Relaxed structures from a DFT study of the etch step (*O)SiCl3 + HCl(g) + H2O(g) → *OH + H2O(g) + SiCl4(g) (HCl breaking the last Si-O back bond, with H2O as the proton's relay; once the site has reacted with 2 HCl) on amorphous SiO2 with 4.1 OH per nm²

They can include metastable forms, forms that only their symmetry keeps from distorting, and reference structures, such as a clean host or a free molecule. Many lattices were held, and may come from another functional. Learned potentials proposed many of the starting structures, and made any amorphous part.

A slab (4 Cl, 16 H, 60 O and 29 Si atoms), relaxed in r2SCAN+rVV10 with the first 34 atoms held:
109
Lattice="12.0481 0 0 -0.1842 12.0409 0 0 0 30" pbc="T T F"
H 6.495 8.504 6
H 1.397 2.37 6.221
H 5.891 4.253 6.189
H 11.44 11.547 6.235
O 0.269 11.591 6.618
O 0.771 2.226 6.933
O 8.161 3.645 7.092
H 10.633 4.226 7.212
Si 6.606 3.958 7.436
Si 6.571 8.685 7.449
Si 0.771 0.764 7.654
O 7.192 10.182 7.744
H 2.94 4.14 7.884
Si 9.444 3.98 8.027
O 5.941 2.668 8.148
O 7.549 7.546 8.092
O 5.076 8.57 8.086
O 2.237 0.405 8.21
O 6.488 5.182 8.481
O 9.145 0.083 8.704
O 11.695 0.874 8.784
O 9.067 5.368 8.81
O 3.884 10.753 8.875
O 9.703 2.679 8.951
Si 7.654 6.183 8.968
Si 7.948 10.878 9.001
Si 3.326 0.06 9.346
Si 10.2 1.178 9.301
Si 4.285 9.267 9.312
O 8.806 9.659 9.647
O 2.968 8.441 9.835
O 6.863 11.426 10.101
O 5.329 9.28 10.562
O 2.308 11.819 10.685
Si 2.94 4.275 9.346
O 2.982 5.873 9.49
Si 5.342 2.521 9.649
O 4.484 1.147 9.657
O 4.3 3.699 9.999
O 1.692 3.611 10.176
O 7.345 6.465 10.528
Si 2.869 7.024 10.586
O 6.564 2.684 10.696
O 10.252 1.043 10.905
Si 9.26 9.522 11.2
O 1.443 6.804 11.329
O 10.805 9.896 11.407
O 4.154 7.046 11.585
Si 1.258 3.263 11.713
Si 7.14 11.515 11.716
O 11.699 3.073 11.782
O 9.003 8.038 11.762
O 9.021 3.14 11.909
Si 4.98 8.421 11.926
Si 10.355 2.199 12.042
Si 7.503 2.534 12.01
Si 7.68 7.125 11.956
Si 2.031 0.299 12.133
O 7.738 0.951 12.15
O 8.385 10.554 12.072
O 2.036 1.923 12.217
O 0.327 11.825 12.234
O 6.422 8 12.509
O 1.655 4.539 12.668
Si 11.654 10.453 12.652
Si 1.188 6.094 12.76
O 5.961 11.106 12.751
O 3.998 9.25 12.905
O 0.633 9.261 13.023
O 8.012 6.033 13.089
O 6.745 3.057 13.337
O 11.697 6.167 13.297
O 2.738 11.613 13.269
O 10.399 1.496 13.49
O 1.992 7.049 13.828
O 10.761 10.915 13.947
H 7.243 3.607 13.973
Si 3.412 10.318 13.978
Si 1.272 8.455 14.283
Si 6.112 11.084 14.402
H 6.813 1.236 14.484
Si 10.938 0.421 14.566
Si 8.242 6.16 14.69
Si 11.294 6.564 14.838
O 0.411 0.89 14.927
O 2.341 9.49 14.91
O 6.968 9.815 14.924
O 4.591 10.849 14.928
O 6.941 0.406 14.966
O 9.715 6.813 14.985
O 8.164 4.606 15.17
O 0.025 7.969 15.221
H 6.946 7.966 15.182
H 10.046 9.722 15.279
H 7.886 9.912 15.268
O 7.146 7.049 15.452
H 0.734 0.666 15.803
O 10.016 0.43 15.887
H 0.501 5.001 15.876
O 11.665 5.376 15.877
H 8.568 4.305 15.991
O 9.391 9.681 15.998
H 9.46 11.637 16.203
H 9.406 8.768 16.311
Cl 10.062 3.446 17.728
Cl 7.17 1.868 17.813
Si 8.859 2.238 18.839
Cl 9.826 0.516 19.262
Cl 8.423 3.192 20.569

A slab (4 Cl, 16 H, 60 O and 29 Si atoms), relaxed in r2SCAN+rVV10 with the first 34 atoms held:
109
Lattice="12.0481 0 0 -0.1842 12.0409 0 0 0 30" pbc="T T F"
H 6.495 8.504 6
H 1.397 2.37 6.221
H 5.891 4.253 6.189
H 11.44 11.547 6.235
O 0.269 11.591 6.618
O 0.771 2.226 6.933
O 8.161 3.645 7.092
H 10.633 4.226 7.212
Si 6.606 3.958 7.436
Si 6.571 8.685 7.449
Si 0.771 0.764 7.654
O 7.192 10.182 7.744
H 2.94 4.14 7.884
Si 9.444 3.98 8.027
O 5.941 2.668 8.148
O 7.549 7.546 8.092
O 5.076 8.57 8.086
O 2.237 0.405 8.21
O 6.488 5.182 8.481
O 9.145 0.083 8.704
O 11.695 0.874 8.784
O 9.067 5.368 8.81
O 3.884 10.753 8.875
O 9.703 2.679 8.951
Si 7.654 6.183 8.968
Si 7.948 10.878 9.001
Si 3.326 0.06 9.346
Si 10.2 1.178 9.301
Si 4.285 9.267 9.312
O 8.806 9.659 9.647
O 2.968 8.441 9.835
O 6.863 11.426 10.101
O 5.329 9.28 10.562
O 2.308 11.819 10.685
Si 2.94 4.266 9.35
O 2.958 5.865 9.492
O 4.483 1.151 9.659
Si 5.345 2.522 9.65
O 4.314 3.709 9.998
O 1.715 3.562 10.183
O 7.332 6.471 10.524
Si 2.864 7.02 10.589
O 6.574 2.679 10.694
O 10.267 1.046 10.907
Si 9.264 9.525 11.2
O 1.456 6.791 11.358
O 10.811 9.891 11.406
O 4.175 7.032 11.562
Si 1.291 3.239 11.73
Si 7.142 11.539 11.704
O 11.727 3.057 11.811
O 8.999 8.04 11.758
O 9.043 3.157 11.9
Si 7.671 7.138 11.942
Si 4.978 8.413 11.917
Si 10.369 2.203 12.046
Si 7.527 2.548 12.001
O 7.778 0.965 12.142
O 8.363 10.546 12.073
Si 2.06 0.261 12.159
O 2.042 1.888 12.257
O 0.366 11.768 12.312
O 6.428 8.026 12.513
O 1.717 4.516 12.66
Si 11.641 10.407 12.689
O 5.933 11.187 12.722
Si 1.237 6.068 12.799
O 3.999 9.232 12.894
O 7.968 6.044 13.083
O 0.585 9.208 13.102
O 6.764 3.086 13.322
O 2.802 11.595 13.284
O 11.759 6.109 13.358
O 10.376 1.499 13.502
O 2.055 7.045 13.826
O 10.655 10.885 13.901
H 7.238 3.648 13.964
Si 3.437 10.277 14
Si 1.291 8.406 14.337
H 6.568 1.446 14.398
Si 6.092 11.232 14.369
Si 10.807 0.346 14.544
H 8.095 10.285 14.573
Si 8.274 6.238 14.659
O 6.701 0.636 14.915
Si 11.307 6.518 14.885
O 9.734 6.899 14.882
O 2.366 9.463 14.925
O 7.188 10.103 14.855
O 4.662 10.738 14.943
H 7.106 8.186 15.022
O 0.226 0.624 15.174
O 8.078 4.755 15.265
O 0.103 7.87 15.306
O 7.224 7.284 15.387
H 0.408 1.476 15.579
O 9.671 0.287 15.717
O 11.613 5.273 15.855
H 8.396 4.615 16.185
H 11.052 5.192 16.652
H 7.592 7.519 16.898
Si 9.443 11.824 17.243
Cl 10.216 9.918 17.301
O 7.962 7.581 17.847
H 8.587 8.331 17.856
Cl 7.56 11.773 17.939
Cl 9.341 5.162 18.035
H 8.542 6.634 17.989
Cl 10.767 0.965 18.416

A slab (4 Cl, 16 H, 60 O and 29 Si atoms), relaxed in r2SCAN+rVV10 with the first 34 atoms held:
109
Lattice="12.0481 0 0 -0.1842 12.0409 0 0 0 30" pbc="T T F"
H 6.495 8.504 6
H 1.397 2.37 6.221
H 5.891 4.253 6.189
H 11.44 11.547 6.235
O 0.269 11.591 6.618
O 0.771 2.226 6.933
O 8.161 3.645 7.092
H 10.633 4.226 7.212
Si 6.606 3.958 7.436
Si 6.571 8.685 7.449
Si 0.771 0.764 7.654
O 7.192 10.182 7.744
H 2.94 4.14 7.884
Si 9.444 3.98 8.027
O 5.941 2.668 8.148
O 7.549 7.546 8.092
O 5.076 8.57 8.086
O 2.237 0.405 8.21
O 6.488 5.182 8.481
O 9.145 0.083 8.704
O 11.695 0.874 8.784
O 9.067 5.368 8.81
O 3.884 10.753 8.875
O 9.703 2.679 8.951
Si 7.654 6.183 8.968
Si 7.948 10.878 9.001
Si 3.326 0.06 9.346
Si 10.2 1.178 9.301
Si 4.285 9.267 9.312
O 8.806 9.659 9.647
O 2.968 8.441 9.835
O 6.863 11.426 10.101
O 5.329 9.28 10.562
O 2.308 11.819 10.685
Si 2.944 4.273 9.349
O 2.973 5.871 9.497
Si 5.344 2.521 9.649
O 4.483 1.149 9.659
O 4.311 3.705 9.999
O 1.707 3.588 10.177
O 7.335 6.473 10.525
Si 2.869 7.024 10.593
O 6.574 2.679 10.689
O 10.263 1.046 10.905
Si 9.268 9.519 11.197
O 1.456 6.802 11.356
O 10.814 9.892 11.402
O 4.169 7.043 11.578
Si 1.28 3.257 11.72
Si 7.151 11.522 11.713
O 11.716 3.079 11.786
O 9.006 8.034 11.759
O 9.035 3.149 11.907
Si 7.674 7.136 11.948
Si 4.981 8.422 11.923
Si 10.371 2.208 12.034
Si 7.518 2.537 12
Si 2.047 0.284 12.146
O 7.763 0.956 12.144
O 8.387 10.551 12.063
O 2.039 1.908 12.233
O 0.347 11.801 12.282
O 6.433 8.032 12.511
O 1.694 4.531 12.663
Si 11.643 10.433 12.671
Si 1.217 6.082 12.792
O 5.971 11.139 12.758
O 4.001 9.245 12.903
O 7.969 6.029 13.079
O 0.613 9.243 13.06
O 6.752 3.063 13.323
O 11.727 6.134 13.33
O 2.775 11.612 13.278
O 10.418 1.503 13.483
O 2.015 7.056 13.841
H 7.234 3.638 13.947
O 10.703 10.896 13.928
Si 3.431 10.306 13.99
Si 1.279 8.443 14.312
H 6.664 1.362 14.442
Si 6.123 11.177 14.408
Si 10.875 0.378 14.539
Si 8.255 6.201 14.662
Si 11.309 6.549 14.865
O 9.727 6.841 14.896
H 6.956 9.12 14.856
O 2.35 9.493 14.919
O 4.634 10.795 14.939
O 6.817 0.555 14.958
O 7.188 10.064 14.951
O 0.294 0.826 15.075
O 8.176 4.654 15.183
O 7.154 7.205 15.303
O 0.037 7.951 15.258
O 9.795 0.364 15.752
H 10.118 9.176 15.831
H 8.698 9.858 15.836
H 0.627 0.437 15.889
H 11.405 4.555 15.926
O 11.775 5.441 15.941
H 8.216 4.446 16.122
H 7.288 7.341 16.272
O 9.435 9.541 16.416
H 8.968 8.6 17.202
Si 9.709 0.712 17.312
Cl 9.714 2.746 17.555
Cl 8.366 7.559 18.051
Cl 7.861 11.992 18.133
Cl 11.356 0.002 18.271

A slab (4 Cl, 16 H, 60 O and 29 Si atoms), relaxed in r2SCAN+rVV10 with the first 34 atoms held:
109
Lattice="12.0481 0 0 -0.1842 12.0409 0 0 0 30" pbc="T T F"
H 6.495 8.504 6
H 1.397 2.37 6.221
H 5.891 4.253 6.189
H 11.44 11.547 6.235
O 0.269 11.591 6.618
O 0.771 2.226 6.933
O 8.161 3.645 7.092
H 10.633 4.226 7.212
Si 6.606 3.958 7.436
Si 6.571 8.685 7.449
Si 0.771 0.764 7.654
O 7.192 10.182 7.744
H 2.94 4.14 7.884
Si 9.444 3.98 8.027
O 5.941 2.668 8.148
O 7.549 7.546 8.092
O 5.076 8.57 8.086
O 2.237 0.405 8.21
O 6.488 5.182 8.481
O 9.145 0.083 8.704
O 11.695 0.874 8.784
O 9.067 5.368 8.81
O 3.884 10.753 8.875
O 9.703 2.679 8.951
Si 7.654 6.183 8.968
Si 7.948 10.878 9.001
Si 3.326 0.06 9.346
Si 10.2 1.178 9.301
Si 4.285 9.267 9.312
O 8.806 9.659 9.647
O 2.968 8.441 9.835
O 6.863 11.426 10.101
O 5.329 9.28 10.562
O 2.308 11.819 10.685
Si 2.943 4.273 9.351
O 2.966 5.871 9.505
O 4.484 1.15 9.66
Si 5.347 2.523 9.653
O 4.312 3.707 9.998
O 1.708 3.585 10.18
O 7.306 6.487 10.513
Si 2.868 7.025 10.601
O 6.573 2.685 10.701
O 10.272 1.047 10.904
Si 9.271 9.509 11.196
O 1.468 6.797 11.386
O 10.82 9.872 11.403
O 4.171 7.049 11.584
Si 1.296 3.256 11.729
O 8.991 8.024 11.749
Si 7.161 11.515 11.712
O 11.732 3.073 11.81
O 9.048 3.139 11.91
Si 7.647 7.141 11.937
Si 4.974 8.432 11.926
Si 10.385 2.2 12.043
Si 7.528 2.535 12.006
Si 2.052 0.286 12.146
O 7.758 0.951 12.143
O 8.403 10.553 12.062
O 2.056 1.907 12.234
O 0.349 11.806 12.279
O 6.428 8.06 12.517
O 1.746 4.521 12.666
Si 11.666 10.423 12.656
Si 1.261 6.065 12.824
O 5.994 11.113 12.768
O 3.994 9.256 12.904
O 0.67 9.251 13.012
O 7.884 6.012 13.053
O 2.785 11.625 13.28
O 6.789 3.051 13.35
O 11.787 6.066 13.391
O 10.42 1.464 13.478
O 2.042 7.065 13.866
O 10.737 10.861 13.936
H 7.295 3.626 13.954
Si 3.435 10.319 13.993
Si 1.296 8.46 14.293
Si 6.143 11.142 14.414
Si 10.896 0.356 14.541
H 6.742 1.316 14.473
Si 8.281 6.215 14.608
O 9.699 7.006 14.65
Si 11.251 6.616 14.833
H 6.914 9.052 14.863
O 2.353 9.51 14.924
O 4.646 10.795 14.941
O 6.885 0.497 14.973
O 7.175 9.989 14.968
O 0.315 0.8 15.071
O 8.328 4.676 15.13
O 0.014 8.014 15.202
O 7.159 7.156 15.331
H 10.118 9.334 15.575
O 9.816 0.316 15.754
H 8.593 9.752 15.786
H 0.614 0.485 15.929
H 8.631 4.457 16.018
O 11.471 5.491 15.967
H 7.349 7.218 16.289
O 9.439 9.477 16.259
H 11.073 5.718 16.822
H 9.305 8.525 16.855
Si 9.66 0.639 17.315
Cl 9.486 2.643 17.624
Cl 9.108 7.126 17.741
Cl 7.87 11.751 18.089
Cl 11.339 0.015 18.286

A slab (4 Cl, 16 H, 60 O and 29 Si atoms), relaxed in r2SCAN+rVV10 with the first 34 atoms held:
109
Lattice="12.0481 0 0 -0.1842 12.0409 0 0 0 30" pbc="T T F"
H 6.495 8.504 6
H 1.397 2.37 6.221
H 5.891 4.253 6.189
H 11.44 11.547 6.236
O 0.269 11.591 6.618
O 0.771 2.226 6.933
O 8.161 3.645 7.092
H 10.633 4.226 7.212
Si 6.606 3.958 7.436
Si 6.571 8.685 7.449
Si 0.771 0.764 7.654
O 7.192 10.182 7.744
H 2.94 4.14 7.884
Si 9.444 3.98 8.027
O 5.941 2.668 8.148
O 7.549 7.546 8.092
O 5.076 8.57 8.086
O 2.237 0.405 8.21
O 6.488 5.182 8.481
O 9.145 0.083 8.704
O 11.695 0.874 8.784
O 9.067 5.368 8.81
O 3.884 10.753 8.875
O 9.703 2.679 8.951
Si 7.654 6.183 8.968
Si 7.948 10.878 9.001
Si 3.326 0.06 9.346
Si 10.2 1.178 9.301
Si 4.285 9.267 9.312
O 8.806 9.659 9.647
O 2.968 8.441 9.835
O 6.863 11.426 10.101
O 5.329 9.28 10.562
O 2.308 11.819 10.685
Si 2.942 4.267 9.351
O 2.962 5.865 9.499
Si 5.344 2.521 9.647
O 4.481 1.15 9.66
O 4.312 3.705 10.001
O 1.711 3.568 10.184
O 7.349 6.468 10.528
Si 2.869 7.023 10.593
O 6.584 2.677 10.672
O 10.266 1.044 10.907
Si 9.271 9.527 11.197
O 1.455 6.795 11.357
O 10.822 9.894 11.388
O 4.173 7.037 11.57
Si 1.284 3.242 11.728
Si 7.149 11.533 11.711
O 11.722 3.054 11.817
O 9.014 8.043 11.756
O 9.041 3.154 11.906
Si 4.991 8.414 11.922
Si 10.364 2.197 12.045
Si 7.522 2.55 11.988
Si 7.69 7.134 11.952
O 7.769 0.969 12.144
O 8.385 10.562 12.062
Si 2.059 0.266 12.154
O 2.038 1.894 12.259
O 0.363 11.779 12.309
O 6.44 8.021 12.505
O 1.697 4.52 12.665
Si 11.651 10.406 12.669
O 5.956 11.178 12.749
Si 1.221 6.073 12.792
O 4.008 9.238 12.895
O 8.015 6.044 13.087
O 0.608 9.21 13.069
O 6.731 3.103 13.285
O 11.738 6.124 13.347
O 2.797 11.602 13.279
O 10.378 1.485 13.5
O 2.038 7.038 13.835
H 7.195 3.678 13.928
O 10.682 10.861 13.902
Si 3.447 10.289 13.993
H 6.488 1.531 14.321
Si 1.298 8.423 14.318
Si 6.083 11.299 14.398
Si 10.799 0.317 14.53
Si 8.245 6.23 14.687
O 6.6 0.751 14.891
Si 11.334 6.533 14.888
O 2.371 9.471 14.915
O 4.649 10.773 14.942
O 9.752 6.76 14.965
O 7.203 10.267 14.987
H 8.077 10.657 15.127
O 0.18 0.65 15.22
O 8.007 4.697 15.197
H 0.434 1.568 15.347
O 0.096 7.908 15.293
H 7.221 8.18 15.253
O 7.2 7.222 15.399
O 9.633 0.198 15.684
O 11.754 5.331 15.899
H 8.192 4.433 16.102
H 0.355 5.53 16.579
Si 9.562 0.72 17.21
Cl 9.966 2.717 17.244
Cl 7.711 0.387 17.947
Cl 10.725 11.805 18.365
H 8.539 9.693 20.207
H 8.106 11.157 20.209
O 8.488 10.473 20.77
H 7.517 10.068 22.207
Cl 6.794 9.691 23.228

A slab (14 H, 59 O and 28 Si atoms), relaxed in r2SCAN+rVV10 with the first 34 atoms held:
101
Lattice="12.0481 0 0 -0.1842 12.0409 0 0 0 30" pbc="T T F"
H 6.495 8.504 6
H 1.397 2.37 6.221
H 5.891 4.253 6.189
H 11.44 11.547 6.235
O 0.269 11.591 6.618
O 0.771 2.226 6.933
O 8.161 3.645 7.092
H 10.633 4.226 7.212
Si 6.606 3.958 7.436
Si 6.571 8.685 7.449
Si 0.771 0.764 7.654
O 7.192 10.182 7.744
H 2.94 4.14 7.884
Si 9.444 3.98 8.027
O 5.941 2.668 8.148
O 7.549 7.546 8.092
O 5.076 8.57 8.086
O 2.237 0.405 8.21
O 6.488 5.182 8.481
O 9.145 0.083 8.704
O 11.695 0.874 8.784
O 9.067 5.368 8.81
O 3.884 10.753 8.875
O 9.703 2.679 8.951
Si 7.654 6.183 8.968
Si 7.948 10.878 9.001
Si 3.326 0.06 9.346
Si 10.2 1.178 9.301
Si 4.285 9.267 9.312
O 8.806 9.659 9.647
O 2.968 8.441 9.835
O 6.863 11.426 10.101
O 5.329 9.28 10.562
O 2.308 11.819 10.685
Si 2.94 4.27 9.352
O 2.972 5.868 9.499
Si 5.345 2.521 9.649
O 4.485 1.148 9.661
O 4.309 3.702 10.001
O 1.706 3.586 10.189
O 7.346 6.468 10.527
Si 2.869 7.024 10.594
O 6.578 2.682 10.689
O 10.259 1.036 10.904
Si 9.286 9.524 11.192
O 1.454 6.797 11.353
O 10.839 9.888 11.365
O 4.169 7.042 11.578
Si 1.276 3.249 11.731
Si 7.158 11.521 11.709
O 11.717 3.048 11.811
O 9.018 8.041 11.752
O 9.045 3.138 11.918
Si 7.69 7.137 11.949
Si 4.991 8.417 11.923
Si 7.525 2.541 11.997
Si 2.052 0.279 12.149
Si 10.371 2.177 12.055
O 8.401 10.561 12.058
O 7.755 0.958 12.153
O 2.047 1.905 12.244
O 0.361 11.791 12.314
O 6.443 8.029 12.501
O 1.68 4.527 12.674
Si 11.657 10.407 12.656
Si 1.214 6.084 12.791
O 5.974 11.148 12.757
O 4.015 9.247 12.902
O 0.642 9.222 13.036
O 7.997 6.047 13.089
O 6.758 3.066 13.325
O 2.796 11.617 13.276
O 11.736 6.15 13.354
O 10.395 1.446 13.491
O 2.041 7.043 13.835
H 7.21 3.69 13.925
O 10.673 10.807 13.879
Si 3.44 10.304 13.985
Si 1.299 8.434 14.301
H 6.547 1.454 14.377
Si 6.106 11.22 14.402
Si 10.625 0.244 14.551
Si 8.226 6.284 14.684
O 6.738 0.66 14.911
Si 11.285 6.587 14.877
O 9.713 6.889 14.919
O 2.365 9.488 14.913
O 4.638 10.805 14.939
O 7.177 10.153 14.996
O 8.048 4.755 15.236
H 8.053 10.534 15.194
O 0.09 7.94 15.27
H 7.157 8.204 15.258
H 8.51 0.565 15.352
O 11.944 0.677 15.396
O 7.15 7.241 15.394
O 9.324 0.046 15.5
O 11.541 5.399 15.949
H 0.168 0.114 16.124
H 0.383 5.074 16.099
H 8.093 4.596 16.181
